Relaxed structures from a DFT study of BH3 adsorbed on bare Ru(0001)

They can include metastable forms and reference structures, such as a clean host or a free molecule. Learned potentials proposed many of the starting structures, and made any amorphous part.

A slab (BH3Ru64), relaxed in r2SCAN+rVV10 with the first 32 atoms held:
68
Lattice="10.788 0 0 -5.394 9.3427 0 0 0 23" pbc="T T F"
Ru 0 1.557 5
Ru 2.697 1.557 5
Ru 5.394 1.557 5
Ru 8.091 1.557 5
Ru -1.349 3.893 5
Ru 1.349 3.893 5
Ru 4.045 3.893 5
Ru 6.743 3.893 5
Ru -2.697 6.229 5
Ru 0 6.229 5
Ru 2.697 6.229 5
Ru 5.394 6.229 5
Ru -4.045 8.564 5
Ru -1.349 8.564 5
Ru 1.349 8.564 5
Ru 4.045 8.564 5
Ru 1.349 0.779 7.126
Ru 4.045 0.779 7.126
Ru 6.743 0.779 7.126
Ru 9.44 0.779 7.126
Ru 0 3.114 7.126
Ru 2.697 3.114 7.126
Ru 5.394 3.114 7.126
Ru 8.091 3.114 7.126
Ru -1.349 5.45 7.126
Ru 1.349 5.45 7.126
Ru 4.045 5.45 7.126
Ru 6.743 5.45 7.126
Ru -2.697 7.786 7.126
Ru 0 7.786 7.126
Ru 2.697 7.786 7.126
Ru 5.394 7.786 7.126
Ru 2.699 1.539 9.248
Ru 8.085 1.561 9.225
Ru -1.337 3.887 9.249
Ru 1.361 3.884 9.246
Ru 4.055 3.887 9.249
Ru -2.686 6.206 9.235
Ru 0.009 6.223 9.24
Ru 2.711 6.222 9.246
Ru 5.411 6.236 9.248
Ru -4.048 8.566 9.232
Ru -1.323 8.566 9.235
Ru 1.359 8.557 9.249
Ru 0.011 1.541 9.252
Ru 5.406 1.557 9.256
Ru 6.749 3.883 9.255
Ru 4.065 8.564 9.252
Ru 4.07 0.794 11.294
Ru 6.751 0.76 11.292
Ru 9.397 0.804 11.312
Ru 0.014 3.106 11.295
Ru 2.694 3.101 11.3
Ru 5.395 3.114 11.295
Ru 8.111 3.116 11.292
Ru -1.338 5.427 11.287
Ru 1.357 5.446 11.288
Ru 6.742 5.421 11.294
Ru 4.056 5.46 11.3
Ru -2.629 7.747 11.328
Ru 0.025 7.788 11.287
Ru 2.712 7.778 11.295
Ru 1.378 0.832 11.388
Ru 5.363 7.734 11.388
H 10.679 0.06 12.336
B -3.829 8.439 12.839
H -2.603 7.731 13.01
H -4.135 8.613 13.982

A slab (BH3Ru64), relaxed in rev-vdW-DF2 with the first 32 atoms held:
68
Lattice="10.8452 0 0 -5.4226 9.3922 0 0 0 23.1219" pbc="T T F"
Ru 0 1.565 5.027
Ru 2.711 1.565 5.027
Ru 5.423 1.565 5.027
Ru 8.134 1.565 5.027
Ru -1.356 3.914 5.027
Ru 1.356 3.914 5.027
Ru 4.066 3.914 5.027
Ru 6.779 3.914 5.027
Ru -2.711 6.262 5.027
Ru 0 6.262 5.027
Ru 2.711 6.262 5.027
Ru 5.423 6.262 5.027
Ru -4.066 8.609 5.027
Ru -1.356 8.609 5.027
Ru 1.356 8.609 5.027
Ru 4.066 8.609 5.027
Ru 1.356 0.783 7.164
Ru 4.066 0.783 7.164
Ru 6.779 0.783 7.164
Ru 9.49 0.783 7.164
Ru 0 3.131 7.164
Ru 2.711 3.131 7.164
Ru 5.423 3.131 7.164
Ru 8.134 3.131 7.164
Ru -1.356 5.479 7.164
Ru 1.356 5.479 7.164
Ru 4.066 5.479 7.164
Ru 6.779 5.479 7.164
Ru -2.711 7.827 7.164
Ru 0 7.827 7.164
Ru 2.711 7.827 7.164
Ru 5.423 7.827 7.164
Ru 0.008 1.561 9.299
Ru 2.72 1.561 9.297
Ru 5.43 1.56 9.299
Ru 8.141 1.561 9.3
Ru -1.346 3.911 9.303
Ru 1.363 3.908 9.292
Ru 4.071 3.912 9.302
Ru 6.785 3.909 9.299
Ru -2.706 6.258 9.3
Ru 0.007 6.257 9.292
Ru 2.72 6.258 9.292
Ru 5.431 6.257 9.297
Ru -4.059 8.605 9.261
Ru -1.35 8.608 9.3
Ru 1.364 8.602 9.303
Ru 4.074 8.606 9.299
Ru 4.112 0.805 11.352
Ru 6.781 0.771 11.355
Ru 9.457 0.802 11.351
Ru 1.361 0.852 11.412
Ru -0.002 3.137 11.357
Ru 2.72 3.138 11.357
Ru 5.419 3.133 11.355
Ru 8.146 3.134 11.355
Ru 6.781 5.429 11.352
Ru -1.35 5.467 11.356
Ru 1.359 5.477 11.357
Ru 4.066 5.468 11.357
Ru -2.652 7.793 11.409
Ru 0.013 7.827 11.356
Ru 2.705 7.826 11.357
Ru 5.365 7.788 11.412
B -4.066 8.609 12.808
H 1.359 0.462 13.222
H -2.982 7.984 13.215
H 5.7 7.984 13.222

A slab (BH3Ru64), relaxed in vdW-DF2 with the first 32 atoms held:
68
Lattice="11.1785 0 0 -5.5893 9.6809 0 0 0 23.8326" pbc="T T F"
Ru 0 1.613 5.181
Ru 2.795 1.613 5.181
Ru 5.589 1.613 5.181
Ru 8.384 1.613 5.181
Ru -1.398 4.034 5.181
Ru 1.398 4.034 5.181
Ru 4.191 4.034 5.181
Ru 6.987 4.034 5.181
Ru -2.795 6.455 5.181
Ru 0 6.455 5.181
Ru 2.795 6.455 5.181
Ru 5.589 6.455 5.181
Ru -4.191 8.874 5.181
Ru -1.398 8.874 5.181
Ru 1.398 8.874 5.181
Ru 4.191 8.874 5.181
Ru 1.398 0.807 7.384
Ru 4.191 0.807 7.384
Ru 6.987 0.807 7.384
Ru 9.782 0.807 7.384
Ru 0 3.227 7.384
Ru 2.795 3.227 7.384
Ru 5.589 3.227 7.384
Ru 8.384 3.227 7.384
Ru -1.398 5.647 7.384
Ru 1.398 5.647 7.384
Ru 4.191 5.647 7.384
Ru 6.987 5.647 7.384
Ru -2.795 8.068 7.384
Ru 0 8.068 7.384
Ru 2.795 8.068 7.384
Ru 5.589 8.068 7.384
Ru -4.185 8.87 9.543
Ru 0.011 1.609 9.587
Ru 2.799 1.609 9.585
Ru 5.596 1.609 9.583
Ru 8.389 1.61 9.582
Ru -1.388 4.032 9.588
Ru 1.403 4.029 9.576
Ru 4.195 4.032 9.588
Ru 6.993 4.03 9.583
Ru -2.789 6.454 9.588
Ru 0.006 6.45 9.577
Ru 2.802 6.451 9.576
Ru 5.595 6.453 9.585
Ru -1.394 8.87 9.588
Ru 1.405 8.867 9.588
Ru 4.201 8.869 9.587
Ru 4.242 0.833 11.694
Ru 6.989 0.793 11.7
Ru 9.741 0.831 11.693
Ru -0.002 3.231 11.703
Ru 2.803 3.233 11.703
Ru 5.584 3.231 11.7
Ru 8.397 3.231 11.7
Ru -1.392 5.638 11.701
Ru 1.4 5.645 11.703
Ru 4.192 5.637 11.703
Ru 6.989 5.59 11.694
Ru 0.01 8.067 11.701
Ru 2.791 8.067 11.703
Ru 1.402 0.876 11.764
Ru -2.735 8.033 11.762
Ru 5.531 8.03 11.764
B -4.191 8.873 13.232
H 1.4 0.402 13.627
H -3.138 8.266 13.62
H 5.939 8.266 13.627

A slab (BH3Ru64), relaxed in RPBE with the first 32 atoms held:
68
Lattice="10.939 0 0 -5.4695 9.4735 0 0 0 23.322" pbc="T T F"
Ru 0 1.579 5.07
Ru 2.735 1.579 5.07
Ru 5.47 1.579 5.07
Ru 8.204 1.579 5.07
Ru -1.368 3.947 5.07
Ru 1.368 3.947 5.07
Ru 4.102 3.947 5.07
Ru 6.837 3.947 5.07
Ru -2.735 6.316 5.07
Ru 0 6.316 5.07
Ru 2.735 6.316 5.07
Ru 5.469 6.316 5.07
Ru -4.102 8.684 5.07
Ru -1.368 8.684 5.07
Ru 1.368 8.684 5.07
Ru 4.102 8.684 5.07
Ru 1.368 0.79 7.226
Ru 4.102 0.79 7.226
Ru 6.837 0.79 7.226
Ru 9.572 0.79 7.226
Ru 0 3.158 7.226
Ru 2.735 3.158 7.226
Ru 5.469 3.158 7.226
Ru 8.204 3.158 7.226
Ru -1.368 5.526 7.226
Ru 1.368 5.526 7.226
Ru 4.102 5.526 7.226
Ru 6.837 5.526 7.226
Ru -2.735 7.895 7.226
Ru 0 7.895 7.226
Ru 2.735 7.895 7.226
Ru 5.47 7.895 7.226
Ru -4.094 8.68 9.338
Ru 0.009 1.574 9.382
Ru 2.743 1.574 9.379
Ru 5.478 1.574 9.381
Ru 8.211 1.574 9.381
Ru -1.357 3.945 9.384
Ru 1.375 3.942 9.372
Ru 4.107 3.946 9.384
Ru 6.844 3.942 9.381
Ru -2.729 6.313 9.383
Ru 0.007 6.311 9.373
Ru 2.744 6.312 9.372
Ru 5.478 6.311 9.379
Ru -1.362 8.681 9.383
Ru 1.376 8.676 9.384
Ru 4.111 8.68 9.382
Ru 4.149 0.813 11.445
Ru 6.84 0.777 11.448
Ru 9.537 0.81 11.444
Ru 5.466 3.16 11.449
Ru 8.217 3.162 11.448
Ru -1.361 5.514 11.45
Ru 6.84 5.474 11.445
Ru 0.014 7.894 11.45
Ru 1.374 0.857 11.512
Ru -0.002 3.164 11.451
Ru 2.744 3.166 11.451
Ru 1.371 5.524 11.451
Ru 4.101 5.515 11.451
Ru -2.677 7.862 11.509
Ru 2.729 7.894 11.451
Ru 5.414 7.856 11.512
B -4.102 8.683 12.911
H 1.37 0.454 13.329
H -3.019 8.059 13.322
H 5.759 8.059 13.329
